Relaxed surfaces of V3C (C2221)

Miller indices refer to the conventional cell with roughly a = 4.6 Å, b = 9.0 Å, c = 4.6 Å. A slab's termination, or an adsorbate's site, needn't be the most stable one. Unless it was free, the lattice is the bulk crystal's, which may come from another functional.

A (131) slab (10 C and 30 V atoms), relaxed in r2SCAN with the first 16 atoms held:
40
Lattice="6.5532 0 0 -1.6465 6.5527 0 0 0 24.3689" pbc="T T F"
V 2.486 1.083 10.203
C 4.086 5.16 10.312
V 4.163 3.128 10.372
V -0.537 5.304 10.426
V 0.738 3.016 10.47
V 2.157 5.255 10.469
V 5.698 0.646 10.588
C 0.81 6.308 11.614
V 4.121 5.178 12.37
V 0.892 0.67 12.539
C 0.815 2.702 12.479
V 4.02 0.559 12.637
V 2.745 2.846 12.593
V 5.439 2.797 12.636
V 0.78 4.741 12.755
C 4.092 3.85 13.781
C 2.371 1.197 8.023
V 5.666 3.419 7.975
C 2.397 5.33 8.134
V 0.534 5.702 8.214
V 4.241 0.855 8.448
V 0.471 1.197 8.371
V 2.361 3.249 8.423
V 4.307 5.302 8.385
C 5.629 2.19 9.403
V 0.824 2.712 14.535
C 4.08 0.286 14.659
V 2.524 4.807 14.659
V 6.011 0.381 14.835
V -0.919 4.658 14.84
V 2.149 0.34 14.862
V 4.048 2.323 14.952
C 0.798 1.413 16.026
V 4.09 0.248 16.722
V 2.34 2.46 16.719
V 5.818 2.508 16.732
V 1.119 4.632 16.75
V 3.809 4.604 16.762
C -0.806 4.431 17.117
V -0.849 6.38 17.099

A (111) slab (16 C and 48 V atoms), relaxed in r2SCAN with the first 26 atoms held:
64
Lattice="4.9133 0 0 0.5503 12.3589 0 0 0 26.8196" pbc="T T F"
V 0.867 0.865 11.633
C 4.968 2.624 11.6
V 3.599 7.044 11.633
C 2.787 8.803 11.6
V 4.474 4.496 11.694
V 2.293 10.675 11.694
C 2.677 0.075 12.214
C 0.495 6.254 12.214
V 3.327 1.963 12.603
V 1.145 8.142 12.603
V 2.137 5.175 12.742
V 4.869 11.355 12.742
V 0.989 2.917 13.41
V 3.721 9.096 13.41
V 4.596 5.999 13.955
V 2.415 12.178 13.955
V 3.599 3.563 14.698
C 2.787 5.323 14.665
V 1.418 9.743 14.698
C 0.605 11.502 14.665
V 4.474 1.015 14.759
V 2.293 7.195 14.759
C 0.495 2.774 15.279
C 3.227 8.953 15.279
V 1.145 4.662 15.668
V 3.877 10.841 15.668
V 1.792 8.819 7.48
V 1.717 6.905 7.78
V 4.03 0.668 8.126
C 4.828 6.107 8.448
C 2.74 12.328 8.418
V 4.316 7.953 8.632
V 0.824 4.381 8.745
V 3.586 10.546 8.728
C 0.462 9.693 8.841
V 1.671 1.816 8.885
C 2.648 3.577 8.868
V 3.265 5.377 9.518
V 1.176 11.521 9.478
V 4.196 2.577 9.734
V 2.011 8.67 9.809
V 0.962 6.382 10.327
V 3.187 0.198 10.355
V 4.581 9.467 10.809
V 1.835 3.33 10.852
V 2.132 1.712 15.844
V 4.866 7.875 15.814
V 3.687 5.622 16.509
V 1.524 11.771 16.496
V 4.603 2.589 17.029
V 2.46 8.74 17.058
V 3.649 0.081 17.724
C 2.808 1.883 17.738
V 1.457 6.274 17.66
V 5.065 9.911 17.731
V 2.31 3.785 17.907
C 0.781 8.07 17.889
V 3.987 7.329 18.455
V 2.701 10.719 18.549
C 0.932 11.573 18.549
V 1.189 1.038 18.558
V 4.8 4.566 18.63
C 3.093 5.526 18.559
V 3.958 2.224 19.315

A (121) slab (16 C and 48 V atoms), relaxed in r2SCAN with the first 25 atoms held:
64
Lattice="6.5532 0 0 -0.0109 10.8659 0 0 0 24.8916" pbc="T T F"
C 2.451 6.963 10.495
V 0.521 7.087 10.63
V 4.38 7.127 10.577
V 2.528 4.984 10.959
V 5.656 4.894 11.077
V 0.85 2.947 11.2
C 5.727 8.348 11.542
V 4.062 2.595 11.665
C 4.097 0.542 11.802
V 2.168 0.666 11.937
V 6.027 0.706 11.884
V 4.163 9.429 12.266
V 0.738 9.339 12.384
V 2.486 7.391 12.507
C 0.821 1.927 12.849
V 5.698 7.04 12.972
C 5.733 4.987 13.108
V 3.803 5.111 13.244
V 1.109 5.151 13.191
V 5.81 3.008 13.573
V 2.385 2.918 13.691
V 4.132 0.97 13.814
C 2.456 6.372 14.155
V 0.791 0.619 14.279
C 0.815 9.432 14.415
C 5.631 8.934 7.73
V 3.263 1.016 7.766
V 5.643 0.045 7.945
V 3.726 9.007 8.178
C 0.76 6.632 8.327
V 5.437 6.991 8.343
V 0.957 8.693 8.27
V 4.09 4.725 8.533
V 2.666 6.68 8.591
C 2.283 10.338 8.563
C 0.708 2.595 9.037
V 0.684 4.682 9
V 5.35 2.58 9.259
V 2.628 2.71 9.413
V 0.946 0.567 9.594
V 3.893 0.365 9.835
V 5.76 9.363 9.881
C 4.098 3.897 10.227
V 2.392 9.047 10.297
V 2.743 9.591 14.547
V 5.433 9.545 14.6
V 0.879 7.465 14.815
V 3.996 7.368 15.022
V 5.707 5.388 15.132
C 4.069 10.826 15.501
V 2.411 5.102 15.641
V 4.419 3.247 15.795
C 2.464 3.107 15.875
V 0.499 3.212 15.883
V 2.54 1.137 16.011
V 5.655 1.01 16.076
V 0.818 9.828 16.452
V 2.183 7.714 16.89
V 6.016 7.734 16.897
V 4.077 9.521 16.9
C 5.703 4.294 16.956
V 0.564 5.671 17.206
V 4.253 5.682 17.253
C 4.105 7.619 17.32

A (021) slab (16 C and 48 V atoms), relaxed in r2SCAN:
64
Lattice="4.6299 0 0 0 12.6947 0 0 0 27.2256" pbc="T T F"
V 0.856 11.484 7.699
V 0.749 1.104 8.111
V 3.777 9.881 8.311
C 2.489 1.847 8.447
V 2.764 7.308 8.426
C 4.599 8.052 8.39
V 1.668 3.723 8.516
C 4.545 4.428 8.881
V 3.153 12.66 8.857
V 0.614 6.305 9.044
C 2.275 10.891 8.965
V 1.397 9.112 9.348
V 3.923 2.672 9.522
V 3.14 5.353 9.949
V 0.856 11.772 10.075
V 1.433 1.671 10.415
V 3.854 8.15 10.487
V 3.196 10.61 10.831
V 0.923 4.318 10.853
V 1.644 7.015 11.29
V 3.738 0.559 11.38
C 2.359 5.157 11.848
C 4.601 11.449 11.887
V 3.366 3.394 12.024
V 1.114 9.79 12.101
C 2.369 1.628 12.217
C 0.211 7.967 12.216
V 3.824 6.237 12.567
V 1.382 12.574 12.652
V 0.967 2.518 13.223
V 3.398 8.86 13.23
V 1.31 5.082 13.569
V 3.625 11.431 13.657
V 3.282 1.3 14.003
V 1.083 7.652 13.995
V 3.697 3.939 14.574
V 1.509 10.276 14.659
C 0.054 2.19 15.009
C 2.526 8.546 15.01
V 3.429 6.723 15.124
V 1.051 0.424 15.202
C 2.286 5.064 15.338
C 0.044 11.356 15.378
V 1.423 3.259 15.845
V 3.959 9.498 15.935
V 0.881 5.903 16.394
V 3.238 12.195 16.373
V 1.539 8.363 16.738
V 3.748 2.147 16.81
V 3.171 4.741 17.15
V 0.825 11.16 17.277
V 1.608 1.146 17.703
V 3.712 7.4 17.877
V 2.929 10.208 18.181
C 4.59 5.622 18.26
C 2.23 12.085 18.344
V 0.838 3.853 18.369
V 3.983 0.096 18.709
C 0.174 1.971 18.779
C 2.284 8.461 18.836
V 0.449 9.205 18.799
V 1.462 6.632 18.915
V 3.064 2.714 19.115
V 3.171 5.029 19.527

A (010) slab (12 C and 36 V atoms), relaxed in r2SCAN with the first 16 atoms held:
48
Lattice="6.5532 0 0 -0.0109 6.5532 0 0 0 26.2623" pbc="T T F"
V 5.656 2.383 11.614
V 2.528 2.532 11.614
V 2.374 5.66 11.614
V 5.799 5.808 11.614
C 5.733 0.819 12.913
C 2.451 4.096 12.913
V 3.803 0.786 13.093
V 1.109 0.852 13.093
V 0.521 4.063 13.093
V 4.38 4.129 13.093
V 5.698 2.166 14.468
V 2.486 2.749 14.468
V 2.415 5.443 14.468
V 5.757 6.025 14.468
C 2.456 0.819 14.649
C 5.727 4.096 14.649
V 1.057 0.791 7.436
V 3.854 0.847 7.436
V 0.572 4.126 7.437
V 4.328 4.068 7.436
C 0.815 2.458 8.5
C 4.086 5.734 8.501
V 5.422 2.394 8.751
V 2.76 2.521 8.75
V 2.14 5.67 8.75
V 6.032 5.8 8.751
V 4.024 0.513 10.121
V 0.887 1.125 10.12
V 0.742 3.791 10.12
V 4.158 4.401 10.12
C 4.091 2.457 10.34
C 0.81 5.734 10.34
V 3.976 0.608 15.974
V 0.919 0.906 15.978
V 0.764 4.029 15.96
V 4.144 4.317 15.956
V 5.406 2.447 17.136
C 0.804 2.473 17.277
V 2.717 2.505 17.415
V 2.148 5.722 17.531
V 6.009 5.762 17.459
C 4.086 5.741 17.597
V 4.314 1.03 18.659
V 4.294 3.921 18.664
V 0.536 1.115 18.779
V 0.514 3.837 18.777
C 0.862 5.751 19.006
C 5.599 2.476 19.279

A (121) slab (16 C and 48 V atoms), relaxed in r2SCAN with the first 24 atoms held:
64
Lattice="6.5532 0 0 -0.0109 10.8659 0 0 0 24.6733" pbc="T T F"
V 5.799 6.96 10.618
V 2.374 6.87 10.736
V 4.121 4.923 10.859
C 2.445 10.324 11.2
V 0.78 4.571 11.324
C 0.815 2.518 11.46
V 2.745 2.682 11.543
V 5.439 2.642 11.595
V 0.892 0.539 11.925
V 4.02 0.449 12.043
V 5.757 9.368 12.166
C 4.092 3.903 12.507
V 2.415 9.016 12.631
C 2.451 6.963 12.767
V 4.38 7.127 12.85
V 0.521 7.087 12.902
V 2.528 4.984 13.231
V 5.656 4.894 13.35
V 0.85 2.947 13.473
C 5.727 8.348 13.814
V 4.062 2.595 13.938
C 4.097 0.542 14.074
V 2.168 0.666 14.209
V 6.027 0.706 14.157
C 2.325 0.094 7.428
V 2.301 2.062 7.703
V 0.4 0.119 7.88
V 4.226 10.77 7.936
C 4.038 8.649 8.002
V 2.163 9.021 7.997
V 0.834 6.768 8.222
C 5.574 1.441 8.334
V 5.932 8.705 8.314
C 4.055 4.561 8.706
V 4 6.669 8.671
V 5.968 4.663 9.004
V 2.164 4.597 9.07
V 4.196 2.521 9.256
V 0.552 2.366 9.435
V 2.443 0.503 9.562
C 0.803 5.878 9.882
V 5.669 0.132 10.022
V 3.776 9.042 10.172
C 5.725 8.96 10.253
V 1.12 9.074 10.293
V 4.152 9.437 14.47
V 0.718 9.339 14.68
V 2.457 7.36 14.787
C 0.804 1.917 15.148
V 5.667 7.087 15.258
C 5.733 5.026 15.37
V 1.149 5.21 15.514
V 3.769 5.157 15.567
V 5.797 3.046 15.712
V 2.382 2.95 15.775
V 4.131 0.935 16.114
V 0.788 0.625 16.55
V 5.457 9.645 16.55
V 2.722 9.704 16.501
C 2.442 6.303 16.609
V 0.95 7.594 16.967
V 3.898 7.56 16.974
C 0.821 9.575 16.982
V 5.701 5.701 17.232
